Relaxed structures from a DFT study of these cases:
- the Zr-O pair (Zr on Cu's site and interstitial O) in Cu (Fm-3m); 108-site supercell
- Zr on Cu's site in Cu (Fm-3m); 108-site supercell
- interstitial O in Cu (Fm-3m); 108-site supercell

They can include metastable forms, forms that only their symmetry keeps from distorting, and reference structures, such as a clean host or a free molecule. Many lattices were held, and may come from another functional. Learned potentials proposed many of the starting structures, and made any amorphous part.

A supercell with Zr in place of Cu and interstitial O (107 Cu, 1 O and 1 Zr atoms), relaxed in r2SCAN:
109
Lattice="0 0 10.7158 10.7158 0 0 0 10.7158 0" pbc="T T T"
Cu 1.786 5.358 0.001
Cu 1.786 0 1.78
Cu 5.12 0 1.83
Cu 9.168 0 1.83
Cu 0.043 1.829 1.799
Cu 3.529 1.829 1.799
Cu 7.144 2.024 1.83
Cu 1.786 3.592 1.801
Cu 5.315 3.615 1.799
Cu 8.973 3.615 1.799
Cu 0.02 5.358 1.801
Cu 3.552 5.358 1.801
Cu 7.144 5.358 1.78
Cu 1.786 7.124 1.801
Cu 5.315 7.101 1.799
Cu 8.973 7.101 1.799
Cu 7.144 8.692 1.83
Cu 0.043 8.887 1.799
Cu 3.529 8.887 1.799
O 7.144 0 1.852
Cu 0.044 0 3.618
Cu 3.528 0 3.618
Cu 1.786 1.801 3.591
Cu 5.328 1.816 3.612
Cu 8.96 1.816 3.612
Cu 0.015 3.587 3.591
Cu 3.557 3.587 3.591
Cu 7.144 3.616 3.618
Cu 1.786 5.358 3.586
Cu 5.343 5.358 3.591
Cu 8.945 5.358 3.591
Cu 0.015 7.129 3.591
Cu 3.557 7.129 3.591
Cu 7.144 7.1 3.618
Cu 1.786 8.914 3.591
Cu 5.328 8.899 3.612
Cu 8.96 8.899 3.612
Cu 7.144 0 3.806
Cu 1.786 0 5.353
Cu 5.32 0 5.397
Cu 8.968 0 5.397
Cu 0.017 1.805 5.37
Cu 3.555 1.805 5.37
Cu 7.144 1.824 5.397
Cu 1.786 3.585 5.361
Cu 5.339 3.589 5.37
Cu 8.949 3.589 5.37
Cu 0.013 5.358 5.361
Cu 3.559 5.358 5.361
Cu 7.144 5.358 5.353
Cu 1.786 7.13 5.361
Cu 5.339 7.127 5.37
Cu 8.949 7.127 5.37
Cu 0.017 8.911 5.37
Cu 3.555 8.911 5.37
Cu 7.144 8.892 5.397
Cu 0.059 0 7.106
Cu 3.513 0 7.106
Cu 1.786 1.806 7.13
Cu 5.333 1.811 7.133
Cu 8.955 1.811 7.133
Cu 0.017 3.589 7.134
Cu 3.555 3.589 7.134
Cu 7.144 3.631 7.106
Cu 1.786 5.358 7.135
Cu 5.338 5.358 7.13
Cu 8.95 5.358 7.13
Cu 0.017 7.127 7.134
Cu 3.555 7.127 7.134
Cu 7.144 7.085 7.106
Cu 1.786 8.91 7.13
Cu 5.333 8.904 7.133
Cu 8.955 8.904 7.133
Cu 7.144 0 7.173
Cu 5.238 0 8.828
Cu 9.05 0 8.828
Cu 7.144 1.906 8.828
Cu 7.144 8.81 8.828
Cu 1.786 0 8.917
Cu 0.039 1.815 8.901
Cu 3.533 1.815 8.901
Cu 1.786 3.591 8.918
Cu 5.329 3.611 8.901
Cu 8.958 3.611 8.901
Cu 0.019 5.358 8.918
Cu 3.553 5.358 8.918
Cu 7.144 5.358 8.917
Cu 1.786 7.125 8.918
Cu 5.329 7.105 8.901
Cu 8.958 7.105 8.901
Cu 0.039 8.901 8.901
Cu 3.533 8.901 8.901
Zr 7.144 0 10.6
Cu 0.013 0 10.683
Cu 3.559 0 10.683
Cu 1.786 1.794 10.708
Cu 5.262 1.881 10.677
Cu 9.025 1.881 10.677
Cu 0.041 3.613 10.71
Cu 3.531 3.613 10.71
Cu 7.144 3.585 10.683
Cu 5.35 5.358 10.708
Cu 8.938 5.358 10.708
Cu 0.041 7.103 10.71
Cu 3.531 7.103 10.71
Cu 7.144 7.131 10.683
Cu 5.262 8.834 10.677
Cu 9.025 8.834 10.677
Cu 1.786 8.922 10.708

A supercell with Zr in place of Cu and interstitial O (107 Cu, 1 O and 1 Zr atoms), relaxed in r2SCAN:
109
Lattice="0 0 10.7158 10.7158 0 0 0 10.7158 0" pbc="T T T"
Zr 7.181 0 0.024
Cu 10.663 0 0.045
Cu 1.761 1.804 0.027
Cu 5.313 1.885 0.027
Cu 9 1.881 0.014
Cu 0.022 3.618 0.011
Cu 3.542 3.626 0.026
Cu 7.154 3.577 0.008
Cu 1.777 5.358 0.012
Cu 5.368 5.358 0.012
Cu 8.929 5.358 0.008
Cu 0.022 7.098 0.011
Cu 3.542 7.09 0.026
Cu 7.154 7.139 0.008
Cu 5.313 8.831 0.027
Cu 9 8.835 0.014
Cu 1.761 8.912 0.027
Cu 3.609 0 0.162
Cu 1.765 0 1.809
Cu 0.008 1.811 1.814
Cu 3.553 1.82 1.824
Cu 1.778 3.591 1.806
Cu 5.352 3.606 1.814
Cu 8.944 3.602 1.809
Cu 0.002 5.358 1.805
Cu 3.563 5.358 1.806
Cu 7.151 5.358 1.792
Cu 1.778 7.125 1.806
Cu 5.352 7.11 1.814
Cu 8.944 7.114 1.809
Cu 0.008 8.905 1.814
Cu 3.553 8.895 1.824
Cu 5.318 0 1.887
Cu 9.004 0 1.887
Cu 7.153 1.872 1.869
Cu 7.153 8.843 1.869
Cu 0.028 0 3.608
Cu 3.545 0 3.611
Cu 7.155 0 3.56
Cu 1.777 1.804 3.579
Cu 5.354 1.815 3.591
Cu 8.946 1.811 3.593
Cu 0.003 3.588 3.581
Cu 3.563 3.59 3.579
Cu 7.151 3.613 3.603
Cu 1.78 5.358 3.579
Cu 5.354 5.358 3.583
Cu 8.939 5.358 3.582
Cu 0.003 7.128 3.581
Cu 3.563 7.126 3.579
Cu 7.151 7.103 3.603
Cu 1.777 8.912 3.579
Cu 5.354 8.901 3.591
Cu 8.946 8.905 3.593
Cu 1.77 0 5.339
Cu 5.393 0 5.325
Cu 8.928 0 5.336
Cu 0 1.808 5.346
Cu 3.563 1.823 5.331
Cu 7.157 1.797 5.343
Cu 1.779 3.59 5.348
Cu 5.358 3.593 5.347
Cu 3.564 5.358 5.346
Cu 1.779 7.126 5.348
Cu 5.358 7.123 5.347
Cu 0 8.908 5.346
Cu 3.563 8.893 5.331
Cu 7.157 8.919 5.343
Cu 8.939 3.59 5.352
Cu 0.001 5.358 5.351
Cu 7.151 5.358 5.353
Cu 8.939 7.126 5.352
Cu 3.581 0 6.947
Cu 7.184 0 7.118
Cu 10.711 0 7.066
Cu 1.763 1.818 7.113
Cu 5.37 1.825 7.096
Cu 8.942 1.811 7.111
Cu 3.565 3.605 7.111
Cu 7.154 3.61 7.106
Cu 10.712 3.593 7.126
Cu 1.776 5.358 7.126
Cu 5.361 5.358 7.123
Cu 8.937 5.358 7.129
Cu 3.565 7.111 7.111
Cu 7.154 7.106 7.106
Cu 10.712 7.123 7.126
Cu 1.763 8.898 7.113
Cu 5.37 8.891 7.096
Cu 8.942 8.905 7.111
Cu 5.446 0 8.827
Cu 1.543 0 8.933
O 3.473 0 8.901
Cu 9.032 0 8.858
Cu 10.697 1.847 8.916
Cu 7.163 1.868 8.859
Cu 3.562 1.972 8.926
Cu 1.759 3.609 8.922
Cu 5.371 3.618 8.914
Cu 8.934 3.604 8.915
Cu 3.564 5.358 8.921
Cu 7.152 5.358 8.93
Cu 10.708 5.358 8.921
Cu 1.759 7.106 8.922
Cu 5.371 7.098 8.914
Cu 8.934 7.112 8.915
Cu 3.562 8.744 8.926
Cu 7.163 8.848 8.859
Cu 10.697 8.869 8.916

A supercell with Zr in place of Cu and interstitial O (107 Cu, 1 O and 1 Zr atoms), relaxed in r2SCAN:
109
Lattice="0 0 10.7158 10.7158 0 0 0 10.7158 0" pbc="T T T"
Cu 5.313 8.885 0.01
Zr 7.23 0.087 0.087
O 8.39 1.246 1.246
Cu 0.067 1.794 1.794
Cu 3.555 1.804 1.804
Cu 1.794 3.589 1.795
Cu 8.938 3.639 1.794
Cu 5.252 3.681 1.796
Cu 0.017 5.366 1.795
Cu 3.539 5.382 1.794
Cu 7.129 5.357 1.782
Cu 1.81 7.111 1.794
Cu 5.331 7.115 1.798
Cu 8.948 7.127 1.804
Cu 0.109 8.824 1.796
Cu 3.543 8.903 1.798
Cu 1.785 10.701 1.782
Cu 7.12 8.824 1.866
Cu 5.252 10.692 1.866
Cu 6.818 1.99 1.99
Cu 9.134 10.39 1.99
Cu 1.794 1.795 3.589
Cu 8.938 1.794 3.639
Cu 3.542 3.597 3.597
Cu 7.134 3.645 3.645
Cu 10.712 3.568 3.568
Cu 1.783 5.355 3.586
Cu 5.33 5.375 3.6
Cu 8.939 5.366 3.589
Cu 0.025 7.114 3.597
Cu 3.564 7.135 3.591
Cu 7.128 7.095 3.61
Cu 1.803 8.902 3.6
Cu 5.331 8.903 3.597
Cu 0.073 10.706 3.645
Cu 3.523 10.7 3.61
Cu 7.111 10.683 3.602
Cu 5.252 1.796 3.681
Cu 8.94 8.824 3.681
Cu 0.017 1.795 5.366
Cu 3.539 1.794 5.382
Cu 7.129 1.782 5.357
Cu 1.783 3.586 5.355
Cu 5.33 3.6 5.375
Cu 8.939 3.589 5.366
Cu 0.014 5.355 5.355
Cu 3.561 5.369 5.369
Cu 7.131 5.377 5.377
Cu 1.797 7.133 5.369
Cu 5.342 7.143 5.374
Cu 8.938 7.111 5.382
Cu 0.028 8.902 5.375
Cu 3.571 8.913 5.374
Cu 7.127 8.911 5.376
Cu 1.805 10.702 5.377
Cu 5.339 10.698 5.376
Cu 8.926 10.701 5.357
Cu 1.81 1.794 7.111
Cu 5.331 1.798 7.115
Cu 8.948 1.804 7.127
Cu 0.025 3.597 7.114
Cu 3.564 3.591 7.135
Cu 7.128 3.61 7.095
Cu 1.797 5.369 7.133
Cu 5.342 5.374 7.143
Cu 8.938 5.382 7.111
Cu 0.019 7.135 7.135
Cu 3.573 7.145 7.145
Cu 7.135 7.13 7.13
Cu 1.802 8.913 7.143
Cu 5.35 8.922 7.146
Cu 8.942 8.903 7.115
Cu 0.038 10.7 7.095
Cu 3.558 10.707 7.13
Cu 7.141 10.713 7.149
Cu 0.109 1.796 8.824
Cu 7.12 1.866 8.824
Cu 8.94 3.681 8.824
Cu 9.01 10.692 8.824
Cu 5.313 0.01 8.885
Cu 3.543 1.798 8.903
Cu 1.803 3.6 8.902
Cu 5.331 3.597 8.903
Cu 0.028 5.375 8.902
Cu 3.571 5.374 8.913
Cu 7.127 5.376 8.911
Cu 1.802 7.143 8.913
Cu 5.35 7.146 8.922
Cu 8.942 7.115 8.903
Cu 0.025 8.903 8.903
Cu 3.574 8.922 8.922
Cu 7.154 8.885 8.885
Cu 1.805 10.698 8.911
Cu 9.134 1.99 10.39
Cu 1.785 1.782 10.701
Cu 5.252 1.866 10.692
Cu 0.073 3.645 10.706
Cu 3.523 3.61 10.7
Cu 7.111 3.602 10.683
Cu 1.805 5.377 10.702
Cu 5.339 5.376 10.698
Cu 8.926 5.357 10.701
Cu 0.038 7.095 10.7
Cu 3.558 7.13 10.707
Cu 7.141 7.149 10.713
Cu 9.01 8.824 10.692
Cu 1.805 8.911 10.698
Cu 0.03 10.683 10.683
Cu 3.577 10.713 10.713
